Relaxed structures from a DFT study of these cases:
- methoxo(methyl)bis(methylcyclopentadienyl)hafnium adsorbed on a full inhibitor layer of acetylacetone (enol) (bound by Hacac + NH2* → C5H7O2* + NH3; 3.4 per nm²) on amorphous Si3N4 with 4.3 NH2 and 4.3 NH per nm²
- the reaction [C5H7O2]* + Hf(MeCp)2Me(OMe) → Me* + [C5H7O2]Hf(MeCp)2(OMe) (Hf(MeCp)2Me(OMe) = methoxo(methyl)bis(methylcyclopentadienyl)hafnium) at a full inhibitor layer of acetylacetone (enol) (bound by Hacac + NH2* → C5H7O2* + NH3; 3.4 per nm²) on amorphous Si3N4 with 4.3 NH2 and 4.3 NH per nm²
- the reaction N-H* + Hf(MeCp)2Me(OMe) → N-Hf(MeCp)2(OMe)* + CH4 (Hf(MeCp)2Me(OMe) = methoxo(methyl)bis(methylcyclopentadienyl)hafnium) at a full inhibitor layer of acetylacetone (enol) (bound by Hacac + NH2* → C5H7O2* + NH3; 3.4 per nm²) on amorphous Si3N4 with 4.3 NH2 and 4.3 NH per nm²
- the reaction N-H* + Hf(MeCp)2Me(OMe) → N-Hf(MeCp)2Me* + MeOH (Hf(MeCp)2Me(OMe) = methoxo(methyl)bis(methylcyclopentadienyl)hafnium) at a full inhibitor layer of acetylacetone (enol) (bound by Hacac + NH2* → C5H7O2* + NH3; 3.4 per nm²) on amorphous Si3N4 with 4.3 NH2 and 4.3 NH per nm²
- methoxo(methyl)bis(methylcyclopentadienyl)hafnium adsorbed on a full inhibitor layer of acetylacetone (enol) (bound by Hacac + NH2* → C5H7O2* + NH3; 3.4 per nm²), less one molecule per cell, on amorphous Si3N4 with 4.3 NH2 and 4.3 NH per nm²
- the reaction N-H* + Hf(MeCp)2Me(OMe) → N-Hf(MeCp)2(OMe)* + CH4 (Hf(MeCp)2Me(OMe) = methoxo(methyl)bis(methylcyclopentadienyl)hafnium) at a full inhibitor layer of acetylacetone (enol) (bound by Hacac + NH2* → C5H7O2* + NH3; 3.4 per nm²), less one molecule per cell, on amorphous Si3N4 with 4.3 NH2 and 4.3 NH per nm²
- the reaction N-H* + Hf(MeCp)2Me(OMe) → N-Hf(MeCp)2Me* + MeOH (Hf(MeCp)2Me(OMe) = methoxo(methyl)bis(methylcyclopentadienyl)hafnium) at a full inhibitor layer of acetylacetone (enol) (bound by Hacac + NH2* → C5H7O2* + NH3; 3.4 per nm²), less one molecule per cell, on amorphous Si3N4 with 4.3 NH2 and 4.3 NH per nm²
- the reaction [C5H7O2]* + Hf(MeCp)2Me(OMe) → Me* + [C5H7O2]Hf(MeCp)2(OMe) (Hf(MeCp)2Me(OMe) = methoxo(methyl)bis(methylcyclopentadienyl)hafnium) at a full inhibitor layer of acetylacetone (enol) (bound by Hacac + NH2* → C5H7O2* + NH3; 3.4 per nm²), less one molecule per cell, on amorphous Si3N4 with 4.3 NH2 and 4.3 NH per nm²

They can include metastable forms and reference structures, such as a clean host or a free molecule. Learned potentials proposed many of the starting structures, and made any amorphous part.

A slab (C29H63HfN43O7Si31), relaxed in r2SCAN+rVV10 with the first 39 atoms held:
174
Lattice="10.7284 0 0 0.5929 10.8538 0 0 0 30" pbc="T T F"
H 2.188 4.547 6
H 5.754 2.33 6.18
H 10.494 4.261 6.169
H 3.997 7.335 6.398
H 6.981 8.052 6.418
H 3.483 2.948 6.589
H 6.258 10.457 6.727
H 5.228 4.859 6.786
Si 1.007 4.577 6.898
H 1.956 8.568 7.009
H 10.335 1.802 7.178
N 3.734 6.919 7.282
Si 5.192 1.868 7.478
N 3.711 2.662 7.536
N 8.811 6.255 7.483
H 2.967 10.382 7.474
N 5.474 0.144 7.553
H 8.732 0.884 7.606
H 11.187 8.916 7.608
N 0.959 6.191 7.706
Si 7.428 7.49 7.714
N 8.138 0.096 7.828
Si 4.791 5.75 7.882
Si 2.231 7.385 7.867
N 10.335 8.554 8.019
N 1.193 3.546 8.275
Si 10.277 6.88 8.401
N 3.258 10.443 8.433
Si 10.619 2.415 8.501
N 6.178 6.616 8.522
Si 6.697 0.455 8.707
N 6.376 2.136 8.839
Si 2.889 3.427 8.774
Si 9.291 9.658 8.783
Si 8.696 4.95 8.914
N 7.897 8.588 8.904
N 9.094 3.269 8.985
N 3.942 4.813 9.137
N 2.371 7.853 9.543
N 0.55 1.139 9.549
Si 2.268 0.796 9.614
Si 3.492 9.26 9.63
Si 7.498 3.024 9.843
N 9.779 5.978 9.79
N 7.275 4.739 9.896
N 3.067 2.272 10.01
N 4.987 8.625 10.004
Si 6.644 8.923 10.04
Si 6.426 6.196 10.217
N 7.108 10.534 10.336
N 9.654 10.546 10.296
Si 3.935 5.088 10.831
N 3.434 10.561 10.802
Si 10.538 0.267 10.88
Si 1.974 7.073 11.104
N 7.041 7.587 11.101
N 5.017 6.284 11.25
N 2.316 5.342 11.322
Si 10.018 5.765 11.447
N 7.788 2.448 11.457
Si 8.44 10.364 11.497
Si 3.658 2.451 11.632
N 4.646 3.787 11.609
Si 4.722 7.949 11.625
N 0.985 9.685 11.594
N 0.389 7.053 11.734
N 10.494 4.118 11.786
N 3.051 7.995 12.138
N 4.735 1.268 12.239
N 10.497 1.361 12.246
Si 9.423 2.765 12.292
Si 1.405 4.239 12.334
N 8.994 8.881 12.302
Si 4.382 10.707 12.257
Si 10.659 8.577 12.402
H 5.126 3.981 12.486
N 8.718 6.043 12.548
Si 7.966 7.551 12.51
Si 6.459 1.751 12.554
N 2.212 2.723 12.607
N 5.268 9.284 12.592
Si 2.15 9.362 12.838
N 7.386 0.368 12.897
Si 1.265 1.38 13.202
N 2.939 10.84 13.304
H 8.938 5.654 13.463
H 5.789 9.293 13.463
H 7.796 10.649 13.715
N 6.2 2.849 13.843
H 6.25 5.414 13.849
N 9.057 3.099 13.935
O 1.125 4.913 13.856
H 3.555 6.16 13.856
N 0.879 8.781 13.851
O 7.203 7.87 13.957
H 7.07 3.205 14.236
H 9.631 3.808 14.384
H 3.708 4.48 14.382
H 9.031 2.283 14.535
H 5.575 2.496 14.556
H 0.966 8.099 14.593
C 3.316 5.462 14.666
H 10.26 10.803 14.73
O 0.739 1.623 14.756
C 6.532 5.76 14.846
C 1.845 5.404 14.85
C 6.511 7.238 14.902
H 7.551 5.41 15.033
O 6.251 10.199 15.23
H 3.387 1.742 15.277
O 9.685 5.548 15.479
H 5.868 5.315 15.579
H 3.801 5.804 15.576
H 9.135 9.987 15.847
C 9.91 10.749 15.758
C 1.4 1.297 15.891
C 5.863 7.938 15.872
H 8.895 0.866 16.029
C 1.253 5.839 16.001
C 5.814 9.377 16.041
C 2.696 2.007 16.086
H 2.53 3.088 16.051
C 10.564 5.848 16.297
H 8.085 3.854 16.619
H 5.368 7.347 16.633
H 6.189 1.913 16.743
C 11.029 10.426 16.702
C 0.907 0.41 16.779
H 1.917 6.2 16.776
H 3.152 1.744 17.038
H 4.05 9.724 17.177
C 8.068 3.006 17.288
H 4.792 4.042 17.313
C 5.132 9.843 17.304
C 7.067 2 17.366
H 4.758 0.04 17.485
O 10.946 9.468 17.468
H 6.89 5.739 17.561
H 1.51 0.219 17.659
C 10.181 6.294 17.68
H 10.176 7.39 17.696
H 9.187 5.926 17.931
C 9.061 2.691 18.241
C 5.159 4.484 18.23
H 5.422 9.238 18.165
C 7.476 1.063 18.343
H 9.951 3.269 18.445
C 6.253 5.385 18.356
H 10.904 5.967 18.43
H 6.933 0.174 18.63
C 8.703 1.485 18.899
H 3.321 2.578 19.188
Hf 6.926 3.237 19.505
C 4.596 4.281 19.516
H 10.463 10.683 19.569
C 6.386 5.709 19.719
H 2.484 4.019 19.764
C 3.409 3.44 19.852
C 9.491 0.779 19.954
H 7.142 6.348 20.148
H 10.343 1.382 20.269
C 5.373 5.023 20.432
H 9.179 4.774 20.466
H 8.886 0.568 20.838
O 6.085 2.022 20.751
H 6.914 10.822 20.773
H 3.475 3.068 20.875
C 8.518 4.015 20.899
H 4.712 0.571 21.223
C 5.787 0.777 21.29
H 9.154 3.198 21.252
H 5.232 5.032 21.503
H 8.048 4.465 21.779
H 6.071 0.744 22.348

A slab (C15H43N43O6Si31), relaxed in r2SCAN+rVV10 with the first 39 atoms held:
138
Lattice="10.7284 0 0 0.5929 10.8538 0 0 0 27.5" pbc="T T F"
H 2.188 4.547 6
H 5.754 2.33 6.18
H 10.494 4.261 6.169
H 3.997 7.335 6.398
H 6.981 8.052 6.417
H 3.483 2.948 6.589
H 6.258 10.457 6.727
H 5.228 4.859 6.786
Si 1.007 4.577 6.898
H 1.956 8.568 7.009
H 10.335 1.802 7.178
N 3.734 6.919 7.282
Si 5.192 1.868 7.478
N 3.711 2.662 7.536
N 8.811 6.255 7.483
H 2.967 10.382 7.474
N 5.474 0.144 7.553
H 8.732 0.884 7.605
H 11.187 8.916 7.608
N 0.959 6.191 7.706
Si 7.428 7.49 7.714
N 8.138 0.096 7.828
Si 4.791 5.75 7.882
Si 2.231 7.385 7.867
N 10.335 8.554 8.019
N 1.193 3.546 8.275
Si 10.277 6.88 8.401
N 3.258 10.443 8.433
Si 10.619 2.415 8.501
N 6.178 6.616 8.522
Si 6.697 0.455 8.707
N 6.376 2.136 8.839
Si 2.889 3.427 8.774
Si 9.291 9.658 8.783
Si 8.696 4.95 8.914
N 7.897 8.588 8.904
N 9.094 3.269 8.985
N 3.942 4.813 9.137
N 2.371 7.853 9.543
Si 2.257 0.797 9.61
N 0.536 1.132 9.556
Si 3.485 9.263 9.632
Si 7.501 3.026 9.84
N 9.793 5.966 9.79
N 7.275 4.738 9.894
N 3.065 2.266 10.001
N 4.986 8.641 10.011
Si 6.645 8.918 10.039
Si 6.426 6.198 10.215
N 7.106 10.531 10.346
N 9.652 10.51 10.321
Si 3.932 5.097 10.825
N 3.422 10.567 10.799
Si 10.535 0.257 10.901
Si 1.962 7.077 11.11
N 7.052 7.585 11.088
N 5.014 6.293 11.238
N 2.312 5.347 11.315
N 7.802 2.45 11.454
Si 10.023 5.76 11.456
Si 8.427 10.341 11.516
Si 3.666 2.449 11.617
N 4.651 3.787 11.579
Si 4.701 7.954 11.621
N 0.972 9.683 11.638
N 11.102 7.062 11.743
N 10.518 4.123 11.811
N 3.037 7.993 12.141
N 4.748 1.268 12.234
Si 4.391 10.698 12.241
N 10.508 1.362 12.263
Si 9.445 2.77 12.296
H 5.155 3.993 12.44
Si 1.431 4.24 12.351
Si 10.645 8.572 12.442
N 8.958 8.864 12.388
Si 6.465 1.775 12.544
N 8.718 6.034 12.54
Si 7.915 7.516 12.531
N 2.228 2.711 12.593
N 5.29 9.277 12.598
N 7.4 0.393 12.906
Si 2.153 9.349 12.876
Si 1.289 1.373 13.207
H 8.565 5.332 13.256
N 2.96 10.83 13.303
H 5.22 9.031 13.593
H 7.821 10.664 13.714
N 6.214 2.907 13.803
H 3.705 6.082 13.755
N 9.053 3.183 13.912
O 1.242 4.882 13.896
O 6.957 7.566 13.915
N 0.872 8.781 13.891
H 3.848 4.35 14.093
H 7.026 3.392 14.168
H 9.737 3.73 14.438
H 8.77 2.406 14.496
H 5.517 2.704 14.504
C 3.533 5.31 14.509
H 0.995 8.097 14.628
O 0.809 1.619 14.779
H 9.477 0.098 14.917
C 2.09 5.238 14.859
O 4.325 8.272 14.998
H 9.304 8.461 14.986
H 3.48 1.622 15.116
H 9.149 6.717 15.209
C 7.303 7.777 15.192
H 4.142 5.537 15.38
C 8.749 7.685 15.52
C 1.528 1.219 15.858
C 9.325 0.207 15.994
C 2.872 1.848 15.997
O 10.115 4.812 16.027
H 2.757 2.935 16.056
C 1.649 5.524 16.114
C 4.948 8.209 16.06
H 9.246 1.276 16.209
C 6.384 8.047 16.164
H 9.008 10.545 16.298
C 0.303 5.368 16.632
H 8.935 7.824 16.582
C 1.049 0.322 16.744
C 11.09 10.474 16.74
H 2.397 5.888 16.807
H 3.386 1.492 16.888
H 6.796 8.129 17.162
H 3.139 8.459 17.189
C 4.202 8.304 17.37
O 10.961 9.444 17.395
H 1.713 0.028 17.548
C 10.804 5.937 18.01
H 10.972 7.019 17.996
H 4.354 7.394 17.957
H 4.598 9.126 17.972
H 9.789 5.723 18.338
H 0.789 5.513 18.722

A slab (C29H63HfN43O7Si31), relaxed in r2SCAN+rVV10 with the first 39 atoms held:
174
Lattice="10.7284 0 0 0.5929 10.8538 0 0 0 30" pbc="T T F"
H 2.188 4.547 6
H 5.754 2.33 6.18
H 10.494 4.261 6.169
H 3.997 7.335 6.398
H 6.981 8.052 6.417
H 3.483 2.948 6.589
H 6.258 10.457 6.727
H 5.228 4.859 6.786
Si 1.007 4.577 6.898
H 1.956 8.568 7.009
H 10.335 1.802 7.178
N 3.734 6.919 7.282
Si 5.192 1.868 7.478
N 3.711 2.662 7.536
N 8.811 6.255 7.483
H 2.967 10.382 7.474
N 5.474 0.144 7.553
H 8.732 0.884 7.606
H 11.187 8.916 7.608
N 0.959 6.191 7.706
Si 7.428 7.49 7.714
N 8.138 0.096 7.828
Si 4.791 5.75 7.882
Si 2.231 7.385 7.867
N 10.335 8.554 8.019
N 1.193 3.546 8.275
Si 10.277 6.88 8.401
N 3.258 10.443 8.433
Si 10.619 2.415 8.501
N 6.178 6.616 8.522
Si 6.697 0.455 8.707
N 6.376 2.136 8.839
Si 2.889 3.427 8.774
Si 9.291 9.658 8.783
Si 8.696 4.95 8.914
N 7.897 8.588 8.904
N 9.094 3.269 8.985
N 3.942 4.813 9.137
N 2.371 7.853 9.543
Si 2.262 0.802 9.624
N 0.539 1.152 9.577
Si 3.483 9.266 9.636
N 9.797 5.958 9.775
Si 7.493 3.02 9.871
N 7.274 4.736 9.897
N 3.059 2.287 10.031
N 4.982 8.635 10.004
Si 6.638 8.918 10.028
Si 6.427 6.195 10.208
N 7.095 10.528 10.338
N 9.643 10.539 10.319
Si 3.94 5.088 10.818
N 3.443 10.572 10.802
Si 10.519 0.293 10.92
Si 1.976 7.067 11.089
N 7.035 7.585 11.077
N 5.017 6.283 11.237
N 2.326 5.337 11.299
Si 10.045 5.758 11.431
N 7.772 2.473 11.515
Si 8.414 10.34 11.5
N 4.658 3.785 11.616
Si 4.71 7.951 11.611
N 0.97 9.706 11.609
Si 3.662 2.442 11.657
N 11.112 7.068 11.686
N 10.553 4.12 11.777
N 3.04 7.989 12.12
N 4.748 1.268 12.25
N 10.483 1.384 12.313
Si 9.43 2.816 12.306
Si 1.443 4.243 12.336
N 8.955 8.849 12.349
Si 4.392 10.698 12.264
H 5.154 4.098 12.437
Si 10.644 8.57 12.382
N 8.743 6.031 12.504
Si 7.925 7.496 12.496
N 5.281 9.263 12.612
Si 6.457 1.743 12.693
N 2.219 2.711 12.661
Si 2.145 9.344 12.843
N 7.393 0.344 12.908
H 8.582 5.258 13.156
Si 1.271 1.346 13.274
N 2.949 10.812 13.3
H 3.853 6.183 13.539
H 5.212 9.019 13.603
H 7.842 10.591 13.702
N 9.028 3.445 13.843
O 1.28 5.032 13.836
N 0.865 8.729 13.823
O 6.94 7.508 13.872
H 3.779 4.465 13.957
N 6.318 2.567 14.203
H 5.501 3.179 14.222
H 8.234 3.051 14.329
C 3.598 5.476 14.326
H 9.769 3.756 14.465
H 0.998 7.996 14.508
H 8.931 0.944 14.73
C 2.157 5.562 14.677
O 0.746 1.381 14.856
H 5.911 10.562 14.896
H 9.323 8.266 14.971
H 9.133 6.521 15.07
O 4.315 8.192 15.102
H 4.23 5.673 15.187
C 7.301 7.622 15.154
H 4.053 0.847 15.295
H 2.939 2.928 15.273
H 7.242 4.488 15.517
C 8.748 7.467 15.454
H 1.371 3.664 15.586
C 4.963 0.376 15.686
H 11.145 10.073 15.713
C 8.604 0.924 15.756
C 1.758 6.079 15.88
H 8.018 9.89 15.893
C 1.394 1.661 16.021
C 2.096 2.958 15.97
O 10.399 4.999 16.13
C 4.997 8.168 16.127
C 6.419 7.886 16.161
Hf 6.45 1.917 16.271
O 6.84 4.195 16.347
H 2.531 6.578 16.447
H 1.651 9.05 16.381
C 8.428 10.763 16.368
H 8.937 7.517 16.523
H 5.243 10.601 16.519
H 9.497 2.782 16.609
C 0.55 5.745 16.584
C 0.764 9.636 16.642
C 8.906 1.887 16.749
H 2.432 3.289 16.948
H 4.141 2.356 17.105
H 6.877 7.959 17.14
H 10.74 8.978 17.073
C 1.3 0.999 17.196
H 8.588 4.764 17.328
H 4.876 5.226 17.328
H 3.61 9.228 17.366
C 7.511 4.825 17.472
H 7.185 5.86 17.536
C 4.35 8.436 17.468
C 1.17 10.664 17.641
C 7.675 0.245 17.731
H 3.834 7.534 17.808
C 4.849 2.417 17.933
H 1.809 1.492 18.018
C 8.353 1.463 17.981
C 0.46 6.212 18.018
H 1.067 7.092 18.224
H 5.071 8.704 18.24
C 4.513 4.99 18.332
H 3.424 5.126 18.313
H 10.15 6.41 18.287
H 7.188 4.287 18.359
H 7.731 10.527 18.471
H 4.856 0.253 18.578
H 0.806 5.396 18.662
C 4.869 3.608 18.766
O 0.974 10.496 18.839
C 4.946 1.292 18.852
H 4.913 5.736 19.023
H 9.07 3.051 19.223
C 8.56 2.092 19.315
H 9.196 1.436 19.916
H 7.618 2.233 19.851
C 5.153 1.784 20.118
C 5.105 3.21 20.065
H 5.206 3.877 20.912
H 5.316 1.194 21.01

A slab (C28H59HfN43O6Si31), relaxed in r2SCAN+rVV10 with the first 39 atoms held:
168
Lattice="10.7284 0 0 0.5929 10.8538 0 0 0 30" pbc="T T F"
H 2.188 4.547 6
H 5.754 2.33 6.18
H 10.494 4.261 6.169
H 3.997 7.335 6.398
H 6.981 8.052 6.417
H 3.483 2.948 6.589
H 6.258 10.457 6.727
H 5.228 4.859 6.786
Si 1.007 4.577 6.898
H 1.956 8.568 7.009
H 10.335 1.802 7.178
N 3.734 6.919 7.282
Si 5.192 1.868 7.478
N 3.711 2.662 7.536
N 8.811 6.255 7.483
H 2.967 10.382 7.474
N 5.474 0.144 7.553
H 8.732 0.884 7.606
H 11.187 8.916 7.608
N 0.959 6.191 7.706
Si 7.428 7.49 7.714
N 8.138 0.096 7.828
Si 4.791 5.75 7.882
Si 2.231 7.385 7.867
N 10.335 8.554 8.019
N 1.193 3.546 8.275
Si 10.277 6.88 8.401
N 3.258 10.443 8.433
Si 10.619 2.415 8.501
N 6.178 6.616 8.522
Si 6.697 0.455 8.707
N 6.376 2.136 8.839
Si 2.889 3.427 8.774
Si 9.291 9.658 8.783
Si 8.696 4.95 8.914
N 7.897 8.588 8.904
N 9.094 3.269 8.985
N 3.942 4.813 9.137
N 2.371 7.853 9.543
Si 2.266 0.803 9.624
N 0.543 1.152 9.571
Si 3.484 9.267 9.637
N 9.797 5.96 9.776
Si 7.489 3.022 9.877
N 7.274 4.738 9.897
N 3.057 2.29 10.036
N 4.984 8.637 10.002
Si 6.638 8.922 10.025
Si 6.426 6.197 10.209
N 7.097 10.53 10.334
N 9.646 10.542 10.309
Si 3.937 5.086 10.817
N 3.449 10.574 10.802
Si 10.519 0.296 10.91
Si 1.978 7.066 11.088
N 7.022 7.594 11.087
N 5.015 6.282 11.234
N 2.323 5.335 11.302
Si 10.044 5.76 11.433
N 7.759 2.485 11.528
Si 8.42 10.339 11.489
N 4.651 3.785 11.621
Si 4.725 7.955 11.61
N 0.975 9.712 11.606
Si 3.658 2.441 11.667
N 0.389 7.067 11.693
N 10.548 4.122 11.782
N 3.049 7.994 12.111
N 4.751 1.271 12.258
N 10.472 1.387 12.296
Si 9.42 2.822 12.317
Si 1.435 4.242 12.343
N 8.969 8.851 12.333
Si 4.399 10.699 12.265
H 5.152 4.101 12.436
Si 10.655 8.574 12.383
N 8.737 6.035 12.498
Si 7.933 7.507 12.497
N 5.284 9.267 12.62
Si 6.461 1.733 12.71
N 2.208 2.704 12.671
Si 2.156 9.348 12.834
N 7.399 0.337 12.894
H 8.57 5.269 13.157
Si 1.252 1.329 13.259
N 2.956 10.816 13.298
H 3.701 6.235 13.393
H 5.228 9.023 13.616
H 7.878 10.581 13.687
N 0.882 8.734 13.823
N 9.022 3.436 13.853
H 3.838 4.548 13.908
O 1.272 5.011 13.854
O 6.982 7.55 13.89
H 5.635 3.265 14.233
C 3.58 5.559 14.235
N 6.311 2.505 14.255
H 8.167 3.161 14.323
H 9.722 3.834 14.469
H 1.022 7.997 14.501
H 8.902 1.073 14.741
C 2.165 5.549 14.675
O 0.666 1.274 14.827
H 4.246 5.879 15.026
H 9.263 6.612 14.966
H 9.351 8.374 14.985
H 2.611 2.987 15.232
C 7.382 7.613 15.166
O 4.434 8.272 15.171
C 8.839 7.509 15.419
H 7.704 10.006 15.405
H 5.503 10.683 15.511
C 8.505 0.87 15.719
H 1.036 3.599 15.708
H 11.068 9.988 15.737
H 3.806 1.14 15.863
C 1.825 6.025 15.911
C 1.263 1.567 16.003
C 1.835 2.922 15.998
H 4.048 3.991 16.029
H 6.469 5.155 15.978
C 8.184 10.715 16.057
C 4.686 0.614 16.24
O 10.393 5.111 16.163
C 6.516 7.787 16.201
C 5.093 8.049 16.188
Hf 6.423 2.014 16.352
H 2.626 6.497 16.46
H 9.047 7.497 16.485
C 0.605 5.767 16.627
H 0.918 8.563 16.621
C 6.098 4.471 16.728
C 11.242 9.571 16.72
C 4.822 3.866 16.757
C 8.812 1.589 16.903
H 9.495 2.424 16.974
H 2.232 3.218 16.963
C 1.309 0.834 17.141
H 4.373 0.112 17.161
H 6.975 7.738 17.181
H 10.296 9.493 17.261
C 7.944 10.782 17.45
H 8.676 5.039 17.464
C 4.434 8.028 17.544
H 3.421 8.421 17.497
C 1.447 10.376 17.559
H 1.853 1.326 17.94
C 4.751 3.049 17.906
C 6.82 4.056 17.87
H 4.421 6.998 17.92
C 8.143 0.962 17.991
H 7.284 10.138 18.012
C 0.563 6.227 18.068
H 3.92 2.43 18.204
C 8.118 4.64 18.309
H 10.288 6.563 18.33
H 1.28 7.015 18.294
H 5.006 8.614 18.266
C 5.984 3.157 18.584
O 1.821 9.938 18.649
H 0.787 5.363 18.702
H 8.766 3.924 18.813
H 7.929 5.454 19.019
C 8.381 1.174 19.449
H 6.233 2.669 19.513
H 9.297 0.647 19.735
H 8.513 2.219 19.721
H 7.566 0.764 20.047

A slab (C15H43N43O6Si31), relaxed in r2SCAN+rVV10 with the first 39 atoms held:
138
Lattice="10.7284 0 0 0.5929 10.8538 0 0 0 27.5" pbc="T T F"
H 2.188 4.547 6
H 5.754 2.33 6.18
H 10.494 4.261 6.169
H 3.997 7.335 6.398
H 6.981 8.052 6.417
H 3.483 2.948 6.589
H 6.258 10.457 6.727
H 5.228 4.859 6.786
Si 1.007 4.577 6.898
H 1.956 8.568 7.009
H 10.335 1.802 7.178
N 3.734 6.919 7.282
Si 5.192 1.868 7.478
N 3.711 2.662 7.536
N 8.811 6.255 7.483
H 2.967 10.382 7.474
N 5.474 0.144 7.553
H 8.732 0.884 7.605
H 11.187 8.916 7.608
N 0.959 6.191 7.706
Si 7.428 7.49 7.714
N 8.138 0.096 7.828
Si 4.791 5.75 7.882
Si 2.231 7.385 7.867
N 10.335 8.554 8.019
N 1.193 3.546 8.275
Si 10.277 6.88 8.401
N 3.258 10.443 8.433
Si 10.619 2.415 8.501
N 6.178 6.616 8.522
Si 6.697 0.455 8.707
N 6.376 2.136 8.839
Si 2.889 3.427 8.774
Si 9.291 9.658 8.783
Si 8.696 4.95 8.914
N 7.897 8.588 8.904
N 9.094 3.269 8.985
N 3.942 4.813 9.137
N 2.371 7.853 9.543
Si 2.257 0.797 9.61
N 0.536 1.132 9.556
Si 3.485 9.263 9.632
Si 7.501 3.026 9.841
N 9.794 5.966 9.79
N 7.275 4.738 9.894
N 3.065 2.266 10.002
N 4.986 8.641 10.011
Si 6.645 8.918 10.039
Si 6.426 6.198 10.215
N 7.106 10.53 10.346
N 9.652 10.51 10.321
Si 3.931 5.097 10.825
N 3.423 10.567 10.799
Si 10.535 0.257 10.901
Si 1.962 7.077 11.11
N 7.052 7.585 11.088
N 5.013 6.294 11.238
N 2.312 5.347 11.315
N 7.802 2.45 11.454
Si 10.023 5.76 11.456
Si 8.427 10.341 11.515
Si 3.666 2.449 11.617
N 4.651 3.787 11.58
Si 4.701 7.954 11.621
N 0.972 9.684 11.638
N 11.102 7.062 11.743
N 10.518 4.123 11.811
N 3.036 7.993 12.141
N 4.747 1.268 12.235
Si 4.391 10.698 12.241
N 10.507 1.363 12.263
Si 9.444 2.77 12.296
H 5.154 3.993 12.44
Si 1.431 4.24 12.351
Si 10.645 8.572 12.442
N 8.957 8.864 12.387
Si 6.465 1.775 12.544
N 8.718 6.034 12.539
Si 7.915 7.516 12.531
N 2.228 2.712 12.593
N 5.29 9.277 12.598
N 7.4 0.393 12.906
Si 2.153 9.349 12.875
Si 1.289 1.374 13.206
H 8.564 5.332 13.254
N 2.959 10.83 13.302
H 5.221 9.031 13.593
H 7.82 10.663 13.713
N 6.214 2.907 13.803
H 3.705 6.084 13.757
N 9.053 3.183 13.912
O 1.241 4.882 13.896
O 6.958 7.567 13.914
N 0.872 8.781 13.891
H 3.846 4.351 14.089
H 7.025 3.392 14.169
H 9.736 3.731 14.437
H 8.771 2.406 14.496
H 5.517 2.704 14.504
C 3.532 5.31 14.509
H 0.995 8.098 14.628
O 0.808 1.62 14.779
H 9.477 0.104 14.916
C 2.09 5.238 14.859
O 4.326 8.272 14.999
H 9.303 8.462 14.986
H 3.479 1.618 15.118
H 9.151 6.717 15.205
C 7.304 7.775 15.192
H 4.143 5.534 15.38
C 8.75 7.683 15.519
C 1.525 1.22 15.858
C 9.323 0.207 15.993
C 2.87 1.849 15.998
O 10.114 4.811 16.027
H 2.756 2.935 16.053
C 1.648 5.522 16.114
C 4.949 8.206 16.061
H 9.239 1.274 16.212
C 6.385 8.045 16.165
H 9.007 10.54 16.292
C 0.303 5.367 16.632
H 8.937 7.82 16.581
C 1.046 0.325 16.745
C 11.087 10.475 16.739
H 2.397 5.886 16.807
H 3.382 1.494 16.891
H 6.797 8.126 17.163
H 3.141 8.459 17.189
C 4.202 8.3 17.37
O 10.959 9.444 17.394
H 1.709 0.031 17.549
C 10.803 5.936 18.011
H 10.978 7.016 18
H 4.351 7.387 17.955
H 4.601 9.118 17.977
H 9.786 5.728 18.335
H 0.783 5.505 18.723
